Relaxed structures from a DFT study of these cases:
- (1-ethyl-1,4-cyclohexadiene)(ethylbenzene)ruthenium adsorbed on a full inhibitor layer of ethanol (bound by EtOH → C2H5O* + ½ H2; 5.7 per nm²) on bare Ru(0001)
- the reaction [C2H5O]* + Ru(PhEt)(Et-chd) → [C2H5O]Ru(PhEt)* + Et-chd (Ru(PhEt)(Et-chd) = (1-ethyl-1,4-cyclohexadiene)(ethylbenzene)ruthenium) at a full inhibitor layer of ethanol (bound by EtOH → C2H5O* + ½ H2; 5.7 per nm²) on bare Ru(0001)
- the reaction Ru(PhEt)(Et-chd) → Ru(PhEt)* + Et-chd* (Ru(PhEt)(Et-chd) = (1-ethyl-1,4-cyclohexadiene)(ethylbenzene)ruthenium) at a full inhibitor layer of ethanol (bound by EtOH → C2H5O* + ½ H2; 5.7 per nm²) on bare Ru(0001)
- (1-ethyl-1,4-cyclohexadiene)(ethylbenzene)ruthenium adsorbed on a full inhibitor layer of ethanol (bound by EtOH → C2H5O* + ½ H2; 5.7 per nm²), less one molecule per cell, on bare Ru(0001)
- the reaction Ru(PhEt)(Et-chd) → Ru(PhEt)* + Et-chd* (Ru(PhEt)(Et-chd) = (1-ethyl-1,4-cyclohexadiene)(ethylbenzene)ruthenium) at a full inhibitor layer of ethanol (bound by EtOH → C2H5O* + ½ H2; 5.7 per nm²), less one molecule per cell, on bare Ru(0001)
- the reaction [C2H5O]* + Ru(PhEt)(Et-chd) → [C2H5O]Ru(PhEt)* + Et-chd (Ru(PhEt)(Et-chd) = (1-ethyl-1,4-cyclohexadiene)(ethylbenzene)ruthenium) at a full inhibitor layer of ethanol (bound by EtOH → C2H5O* + ½ H2; 5.7 per nm²), less one molecule per cell, on bare Ru(0001)

They can include metastable forms and reference structures, such as a clean host or a free molecule. Learned potentials proposed many of the starting structures, and made any amorphous part.

A slab (C32H62O8Ru101), relaxed in r2SCAN+rVV10 with the first 50 atoms held:
203
Lattice="13.485 0 0 -6.7425 11.6784 0 0 0 30" pbc="T T F"
Ru 0 1.557 6
Ru 2.697 1.557 6
Ru 5.394 1.557 6
Ru 8.091 1.557 6
Ru 10.788 1.557 6
Ru -1.349 3.893 6
Ru 1.348 3.893 6
Ru 4.045 3.893 6
Ru 6.742 3.893 6
Ru 9.439 3.893 6
Ru -2.697 6.229 6
Ru 0 6.229 6
Ru 2.697 6.229 6
Ru 5.394 6.229 6
Ru 8.091 6.229 6
Ru -4.046 8.564 6
Ru -1.349 8.564 6
Ru 1.348 8.564 6
Ru 4.045 8.564 6
Ru 6.742 8.564 6
Ru -5.394 10.9 6
Ru -2.697 10.9 6
Ru 0 10.9 6
Ru 2.697 10.9 6
Ru 5.394 10.9 6
Ru 1.348 0.779 8.126
Ru 4.045 0.779 8.126
Ru 6.742 0.779 8.126
Ru 9.439 0.779 8.126
Ru 12.136 0.779 8.126
Ru 0 3.114 8.126
Ru 2.697 3.114 8.126
Ru 5.394 3.114 8.126
Ru 8.091 3.114 8.126
Ru 10.788 3.114 8.126
Ru -1.349 5.45 8.126
Ru 1.348 5.45 8.126
Ru 4.045 5.45 8.126
Ru 6.742 5.45 8.126
Ru 9.439 5.45 8.126
Ru -2.697 7.786 8.126
Ru 0 7.786 8.126
Ru 2.697 7.786 8.126
Ru 5.394 7.786 8.126
Ru 8.091 7.786 8.126
Ru -4.046 10.121 8.126
Ru -1.349 10.121 8.126
Ru 1.348 10.121 8.126
Ru 4.045 10.121 8.126
Ru 6.742 10.121 8.126
Ru 2.685 1.551 10.245
Ru 5.4 1.554 10.243
Ru 10.791 1.562 10.245
Ru -1.335 3.887 10.249
Ru 4.052 3.904 10.238
Ru 6.763 3.893 10.246
Ru 2.693 6.223 10.235
Ru 5.407 6.219 10.244
Ru -4.036 8.558 10.228
Ru -1.329 8.554 10.234
Ru -2.696 10.911 10.244
Ru 2.694 10.882 10.236
Ru 0.016 1.562 10.269
Ru 8.098 1.56 10.261
Ru 1.337 3.888 10.26
Ru 9.421 3.905 10.281
Ru -2.71 6.215 10.277
Ru -0.002 6.236 10.26
Ru 8.079 6.234 10.253
Ru 1.365 8.569 10.271
Ru 4.04 8.557 10.256
Ru 6.749 8.559 10.26
Ru -5.399 10.907 10.258
Ru 0.011 10.891 10.26
Ru 5.399 10.888 10.253
Ru 1.365 0.742 12.348
Ru 9.502 0.74 12.272
Ru 12.134 0.745 12.289
Ru 4.059 0.815 12.286
Ru 6.737 0.755 12.288
Ru -0.038 3.074 12.347
Ru 2.73 3.111 12.297
Ru 5.33 3.131 12.277
Ru 10.755 3.122 12.284
Ru 1.323 5.441 12.272
Ru -1.339 5.483 12.322
Ru 4.034 5.507 12.322
Ru 2.731 7.709 12.324
Ru -2.675 7.816 12.298
Ru 0.024 7.769 12.291
Ru 5.437 7.798 12.3
Ru -4.024 10.082 12.282
Ru -1.387 10.107 12.28
Ru 1.317 10.094 12.35
Ru 4.06 10.134 12.3
Ru 6.766 10.071 12.301
Ru 8.037 3.054 12.362
Ru 6.614 5.394 12.38
Ru 9.505 5.398 12.419
Ru 8.094 7.872 12.359
O -2.684 9.373 13.832
O 4.098 2.549 13.909
O 3.996 11.587 13.871
O 3.387 6.516 14.097
O -0.702 2.698 14.217
H -1.045 4.947 14.207
Ru 7.811 6.367 14.156
O 1.62 0.531 14.306
H 6.61 1.027 14.268
O 1.164 10.138 14.341
H 8.384 0.762 14.427
O 7.82 2.743 14.351
H 10.366 3.599 14.353
C 10.254 4.708 14.385
C -1.981 5.404 14.61
H 1.396 6.198 14.626
H 0.106 8.368 14.56
H 7.236 10.496 14.597
C 7.581 1.445 14.738
H 2.44 4.775 14.718
H 13.16 0.363 14.936
C 2.414 5.856 14.909
H 1.847 8.28 14.877
H 4.44 4.261 14.996
C 0.976 8.936 15.005
C -6.103 11.524 15.025
C 4.508 3.175 15.133
H 3.721 9.252 15.146
C 9.131 5.14 15.24
C -2.652 9.493 15.245
H -3.129 11.581 15.233
H 5.57 2.955 15.269
H 0.39 4.071 15.317
H -1.386 11.215 15.263
C 3.859 11.386 15.278
H 0.951 2.398 15.384
C 0.051 3.022 15.363
H 8.348 4.384 15.377
H 5.359 9.835 15.425
H 2.806 11.505 15.54
C -1.806 6.298 15.639
H -1.874 8.817 15.605
H -3.616 9.135 15.631
C -2.366 10.916 15.645
C 4.312 10.004 15.677
H 11.178 0.492 15.779
H -0.826 6.742 15.788
H 6.894 7.202 15.933
H 5.17 7.181 16.065
C 7.397 1.302 16.242
H 2.644 2.988 16.201
C 3.695 2.728 16.323
C 9.407 5.993 16.363
C 2.643 6.113 16.386
H 7.373 0.247 16.514
H 3.766 1.652 16.472
H 6.167 4.834 16.485
C 0.729 9.158 16.489
C -5.724 11.398 16.494
H 6.48 1.774 16.593
C -0.769 2.834 16.626
H -1.682 3.433 16.591
C -2.836 6.556 16.578
H 2.713 7.182 16.593
H -4.916 10.682 16.649
H 8.248 1.778 16.739
H 3.564 5.638 16.725
C 6.068 7.03 16.68
H -0.136 9.802 16.654
H -2.362 11.014 16.736
H 12.442 1.787 16.767
H 4.179 9.86 16.753
H 1.342 0.691 16.873
H 1.604 9.637 16.937
H 1.812 5.699 16.967
H 0.564 8.209 17.005
H 8.633 6.102 17.114
H 6.897 11.079 17.083
H 4.07 3.231 17.218
C 6.134 5.64 17.216
H 6.269 9.097 17.411
H -0.186 3.147 17.498
H -1.898 8.203 17.551
C 6.191 8.069 17.738
C -2.498 7.329 17.826
H 6.315 3.252 18.134
H -4.376 8.385 18.092
H -1.825 6.709 18.433
C 6.183 5.336 18.517
C -3.68 7.775 18.671
C 6.295 3.919 18.998
C 6.228 7.788 19.037
H 9.241 6.925 19.061
H 4.197 3.664 19.514
H 7.261 3.795 19.507
H -3.339 8.365 19.523
C 6.148 6.398 19.577
H 6.325 8.595 19.758
C 5.181 3.497 19.958
H 5.265 2.437 20.202
H 5.237 6.288 20.183
H 6.965 6.223 20.294
H 5.223 4.055 20.895

A slab (C16H40O8Ru100), relaxed in r2SCAN+rVV10 with the first 50 atoms held:
164
Lattice="13.485 0 0 -6.7425 11.6784 0 0 0 25" pbc="T T F"
Ru 0 1.557 6
Ru 2.697 1.557 6
Ru 5.394 1.557 6
Ru 8.091 1.557 6
Ru 10.788 1.557 6
Ru -1.349 3.893 6
Ru 1.348 3.893 6
Ru 4.045 3.893 6
Ru 6.742 3.893 6
Ru 9.439 3.893 6
Ru -2.697 6.229 6
Ru 0 6.229 6
Ru 2.697 6.229 6
Ru 5.394 6.229 6
Ru 8.091 6.229 6
Ru -4.046 8.564 6
Ru -1.349 8.564 6
Ru 1.348 8.564 6
Ru 4.045 8.564 6
Ru 6.742 8.564 6
Ru -5.394 10.9 6
Ru -2.697 10.9 6
Ru 0 10.9 6
Ru 2.697 10.9 6
Ru 5.394 10.9 6
Ru 1.348 0.779 8.126
Ru 4.045 0.779 8.126
Ru 6.742 0.779 8.126
Ru 9.439 0.779 8.126
Ru 12.136 0.779 8.126
Ru 0 3.114 8.126
Ru 2.697 3.114 8.126
Ru 5.394 3.114 8.126
Ru 8.091 3.114 8.126
Ru 10.788 3.114 8.126
Ru -1.349 5.45 8.126
Ru 1.348 5.45 8.126
Ru 4.045 5.45 8.126
Ru 6.742 5.45 8.126
Ru 9.439 5.45 8.126
Ru -2.697 7.786 8.126
Ru 0 7.786 8.126
Ru 2.697 7.786 8.126
Ru 5.394 7.786 8.126
Ru 8.091 7.786 8.126
Ru -4.046 10.121 8.126
Ru -1.349 10.121 8.126
Ru 1.348 10.121 8.126
Ru 4.045 10.121 8.126
Ru 6.742 10.121 8.126
Ru 0.011 1.545 10.236
Ru 8.085 1.568 10.243
Ru 10.785 1.556 10.249
Ru -1.36 3.902 10.243
Ru -2.7 6.215 10.246
Ru 0.004 6.227 10.228
Ru 5.39 6.227 10.22
Ru -4.042 8.566 10.245
Ru 4.051 8.569 10.245
Ru -0.019 10.904 10.244
Ru 2.687 1.557 10.259
Ru 5.38 1.554 10.251
Ru 1.359 3.892 10.262
Ru 4.039 3.891 10.252
Ru 6.75 3.891 10.257
Ru 9.437 3.884 10.27
Ru 2.692 6.22 10.285
Ru 8.09 6.216 10.252
Ru -1.345 8.578 10.291
Ru 1.34 8.564 10.281
Ru 6.744 8.568 10.284
Ru -5.392 10.906 10.256
Ru -2.692 10.898 10.257
Ru 2.719 10.905 10.252
Ru 5.391 10.903 10.275
Ru 1.35 0.762 12.343
Ru 4.054 0.816 12.287
Ru 6.767 0.801 12.293
Ru 9.381 0.781 12.311
Ru 12.111 0.826 12.296
Ru -0.028 3.071 12.281
Ru 2.731 3.134 12.3
Ru 5.384 3.083 12.285
Ru 10.801 3.104 12.321
Ru 8.087 3.15 12.299
Ru 1.34 5.436 12.33
Ru 4.041 5.417 12.321
Ru 6.713 5.43 12.317
Ru -1.31 5.456 12.289
Ru 9.434 5.488 12.307
Ru -2.734 7.749 12.296
Ru 0.012 7.735 12.313
Ru 2.72 7.846 12.324
Ru 5.396 7.753 12.294
Ru 8.121 7.766 12.301
Ru -4.043 10.12 12.29
Ru 4.044 10.07 12.331
Ru 6.762 10.122 12.307
Ru 1.336 10.169 12.268
Ru -1.347 10.122 12.383
O 5.33 6.168 13.809
O 8.048 0.198 13.893
O -1.286 2.3 13.868
O -0.026 6.083 13.87
O -3.951 6.886 13.952
O 3.613 8.85 14.016
O 1.297 0.663 14.339
H -3.751 10.299 14.29
H 7.025 10.498 14.297
O -1.256 10.19 14.366
H 0.125 8.711 14.801
H 8.229 2.682 14.894
H -1.564 8.231 14.897
C -5.706 11.121 14.908
H 6.503 2.269 14.966
H -2.721 5.67 15.043
C -0.878 9.069 15.108
H 2.103 9.716 15.141
C -4.468 10.286 15.146
H 4.062 11.255 15.104
C 7.819 0.583 15.25
C 5.18 6.148 15.229
C 9.798 6.173 15.168
C -1.154 2.131 15.284
H 2.043 5.125 15.305
H 9.039 5.385 15.268
C -0.001 5.783 15.266
C 3.125 9.331 15.258
C 7.483 2.051 15.399
H -0.417 4.778 15.396
H -4.706 9.251 15.383
H 12.51 1.073 15.485
H 4.176 6.517 15.455
H 6.148 8.039 15.503
H -0.26 2.673 15.607
H 5.253 5.104 15.555
H 7.227 6.64 15.552
H 1.817 6.856 15.61
H 0.239 11.655 15.602
H 10.225 2.021 15.652
H 8.715 0.331 15.824
H 10.885 3.654 15.766
C 1.406 5.863 15.802
H -0.661 6.495 15.776
C 4.04 10.409 15.799
C 6.246 7.008 15.853
H 5.058 10.029 15.902
H -3.86 10.725 15.942
H -6.243 11.255 15.865
C 11.084 2.604 15.987
H 3.088 8.486 15.958
H -2.958 7.863 16.304
C -3.666 7.044 16.405
H 7.47 2.325 16.459
H 8.838 7.461 16.63
C -0.865 9.368 16.6
H 3.696 10.756 16.777
H 1.418 5.677 16.879
H 6.175 6.989 16.943
H -1.823 9.782 16.92
H -0.083 10.084 16.856
H 11.188 2.482 17.069
H -0.678 8.452 17.169
H -3.358 6.431 17.258

A slab (C24H50O8Ru101), relaxed in r2SCAN+rVV10 with the first 50 atoms held:
183
Lattice="13.485 0 0 -6.7425 11.6784 0 0 0 30" pbc="T T F"
Ru 0 1.557 6
Ru 2.697 1.557 6
Ru 5.394 1.557 6
Ru 8.091 1.557 6
Ru 10.788 1.557 6
Ru -1.349 3.893 6
Ru 1.348 3.893 6
Ru 4.045 3.893 6
Ru 6.742 3.893 6
Ru 9.439 3.893 6
Ru -2.697 6.229 6
Ru 0 6.229 6
Ru 2.697 6.229 6
Ru 5.394 6.229 6
Ru 8.091 6.229 6
Ru -4.046 8.564 6
Ru -1.349 8.564 6
Ru 1.348 8.564 6
Ru 4.045 8.564 6
Ru 6.742 8.564 6
Ru -5.394 10.9 6
Ru -2.697 10.9 6
Ru 0 10.9 6
Ru 2.697 10.9 6
Ru 5.394 10.9 6
Ru 1.348 0.779 8.126
Ru 4.045 0.779 8.126
Ru 6.742 0.779 8.126
Ru 9.439 0.779 8.126
Ru 12.136 0.779 8.126
Ru 0 3.114 8.126
Ru 2.697 3.114 8.126
Ru 5.394 3.114 8.126
Ru 8.091 3.114 8.126
Ru 10.788 3.114 8.126
Ru -1.349 5.45 8.126
Ru 1.348 5.45 8.126
Ru 4.045 5.45 8.126
Ru 6.742 5.45 8.126
Ru 9.439 5.45 8.126
Ru -2.697 7.786 8.126
Ru 0 7.786 8.126
Ru 2.697 7.786 8.126
Ru 5.394 7.786 8.126
Ru 8.091 7.786 8.126
Ru -4.046 10.121 8.126
Ru -1.349 10.121 8.126
Ru 1.348 10.121 8.126
Ru 4.045 10.121 8.126
Ru 6.742 10.121 8.126
Ru 0.016 1.547 10.249
Ru 5.383 1.558 10.242
Ru 10.774 1.554 10.248
Ru -1.362 3.91 10.242
Ru 0.001 6.228 10.216
Ru 5.393 6.228 10.232
Ru 8.099 6.227 10.242
Ru -4.044 8.558 10.244
Ru 6.736 8.568 10.244
Ru -2.691 10.892 10.242
Ru -0.015 10.898 10.235
Ru 2.711 10.896 10.249
Ru 2.701 1.554 10.278
Ru 8.087 1.575 10.259
Ru 1.358 3.892 10.254
Ru 4.038 3.888 10.26
Ru 6.746 3.882 10.259
Ru 9.437 3.892 10.259
Ru -2.704 6.228 10.267
Ru 2.699 6.215 10.269
Ru -1.342 8.575 10.264
Ru 1.336 8.566 10.262
Ru 4.052 8.58 10.262
Ru -5.397 10.909 10.274
Ru 5.388 10.899 10.256
Ru 6.751 0.786 12.314
Ru 9.387 0.768 12.311
Ru 12.128 0.823 12.29
Ru -0.036 3.093 12.281
Ru 5.372 3.067 12.312
Ru 10.83 3.083 12.304
Ru 1.334 5.438 12.316
Ru 4.041 5.437 12.337
Ru 9.396 5.439 12.329
Ru -1.319 5.479 12.294
Ru 6.695 5.473 12.282
Ru -2.738 7.778 12.288
Ru 0.013 7.756 12.303
Ru 2.685 7.819 12.276
Ru 5.398 7.776 12.297
Ru 8.116 7.804 12.272
Ru -4.062 10.085 12.289
Ru 1.345 10.149 12.288
Ru 6.739 10.08 12.277
Ru 1.265 0.716 12.377
Ru 4.163 0.721 12.368
Ru 8.11 3.18 12.353
Ru 2.705 3.279 12.375
Ru -1.38 10.107 12.377
Ru 4.059 10.108 12.37
O 5.39 6.253 13.836
O 1.313 11.665 13.838
O -1.305 2.366 13.867
O 0.03 6.109 13.858
O 8.47 4.587 14.02
Ru 2.979 1.632 14.136
H -4.653 9.565 14.359
O -1.475 10.078 14.391
O 4.16 10.091 14.363
O 1.235 0.654 14.472
H 3.668 8.114 14.703
H -0.722 8.194 14.715
H -2.486 8.285 14.659
H -2.759 5.774 14.937
H 2.35 9.266 14.911
H 6.777 10.736 14.889
H 7.575 7.13 15.002
C -1.568 8.836 15.005
C 3.435 9.136 15.074
H 6.742 1.785 15.226
H 9.791 3.494 15.159
C 0.201 5.825 15.246
C 5.647 6.238 15.239
C -1.186 2.389 15.291
H 4.785 3.238 15.276
C 9.138 4.37 15.254
H 0.416 4.754 15.331
H 2.245 6.464 15.271
H 6.276 8.292 15.301
C -4.657 10.173 15.289
C -5.775 11.186 15.272
C 1.153 11.654 15.257
H -3.681 10.647 15.38
H 11.729 0.321 15.499
H -0.126 2.252 15.532
H 6.021 5.241 15.499
H 0.333 10.961 15.469
H 8.447 2.014 15.581
H -1.498 3.382 15.637
C 6.659 7.306 15.576
H 10.404 1.452 15.699
C 9.969 5.555 15.697
H 1.092 7.719 15.74
H 2.084 11.277 15.689
H 4.971 0.761 15.794
C 7.596 1.363 15.76
C 4.014 2.726 15.841
H -0.746 6.033 15.757
H 4.7 6.406 15.767
H 9.365 6.452 15.838
C 1.319 6.656 15.822
C 11.463 1.296 15.909
H 8.373 4.14 16.008
H -4.791 9.454 16.103
C 4.15 1.353 16.18
H 2.861 4.515 16.164
H -5.982 11.547 16.287
C 2.978 3.476 16.448
C -1.594 8.948 16.522
H -3.019 5.319 16.644
H 6.9 7.296 16.643
C 3.745 9.221 16.561
H 4.812 9.078 16.742
H 7.382 1.35 16.832
H 1.475 6.42 16.878
H -0.678 9.423 16.883
H -2.443 9.541 16.861
H 11.602 1.281 16.995
H -1.668 7.956 16.976
H 3.469 10.203 16.953
H 3.192 8.46 17.117
C 3.334 0.82 17.198
C 2.148 2.921 17.412
H 0.598 4.4 17.419
H -3.262 11.47 17.506
C 2.364 1.586 17.804
C 1.106 3.738 18.123
H 0.341 3.07 18.53
H 1.745 1.16 18.587
H 2.465 5.259 18.871
C 1.712 4.569 19.258
H 0.947 5.151 19.775
H 2.203 3.923 19.987
